Relaxed surfaces of Ti4CH3 (R-3m)

Miller indices refer to the conventional cell with roughly a = 3.0 Å, c = 28.7 Å. A slab's termination, or an adsorbate's site, needn't be the most stable one. Unless it was free, the lattice is the bulk crystal's, which may come from another functional.

A (0001) slab (1 C, 3 H and 4 Ti atoms), relaxed in r2SCAN with the first 5 atoms held:
8
Lattice="3.0345 0 0 -1.5173 2.628 0 0 0 23.0454" pbc="T T F"
Ti 0 0 6.16
H 1.517 0.876 7.275
Ti 0 1.752 8.421
H 0 0 9.627
Ti 1.517 0.876 10.887
C 0 1.752 12.056
Ti 0 0 13.191
H 1.517 0.876 14.179

A (0001) slab with N added as an adsorbate (3 C, 9 H, 1 N and 12 Ti atoms), relaxed in r2SCAN with the first 15 atoms held:
25
Lattice="0 5.2559 0 -4.5518 2.628 0 0 0 23.0454" pbc="T T F"
H -1.517 0.876 6.377
H -3.035 3.504 6.377
H 0 3.504 6.377
Ti 0 0 7.366
Ti -1.517 2.628 7.366
Ti -3.035 5.256 7.366
C -3.035 1.752 8.509
C 0 1.752 8.509
C -1.517 4.38 8.509
Ti -1.517 0.876 9.659
Ti -3.035 3.504 9.659
Ti 0 3.504 9.659
H 0 0 10.919
H -1.517 2.628 10.919
H -3.035 5.256 10.919
Ti -3.034 1.752 12.127
Ti -0.001 1.752 12.127
Ti -1.517 4.381 12.127
H -1.517 0.876 13.034
H -3.035 3.504 13.269
H 0 3.504 13.269
Ti -0.055 0.032 14.479
Ti -1.517 2.564 14.479
Ti -2.979 5.288 14.479
N -1.517 0.876 15.357

A (0001) slab with N added as an adsorbate (3 C, 9 H, 1 N and 12 Ti atoms), relaxed in r2SCAN with the first 15 atoms held:
25
Lattice="0 5.2559 0 -4.5518 2.628 0 0 0 23.0454" pbc="T T F"
H -1.517 0.876 6.377
H -3.035 3.504 6.377
H 0 3.504 6.377
Ti 0 0 7.366
Ti -1.517 2.628 7.366
Ti -3.035 5.256 7.366
C -3.035 1.752 8.509
C 0 1.752 8.509
C -1.517 4.38 8.509
Ti -1.517 0.876 9.659
Ti -3.035 3.504 9.659
Ti 0 3.504 9.659
H 0 0 10.919
H -1.517 2.628 10.919
H -3.035 5.256 10.919
Ti -3.035 1.752 12.086
Ti 0 1.752 12.138
Ti -1.517 4.38 12.138
H -1.536 0.887 13.276
H -3.035 3.482 13.276
H -4.533 6.143 13.276
Ti -4.456 2.573 14.501
Ti -1.613 2.573 14.501
Ti -3.035 5.367 14.501
N -3.035 1.752 15.48
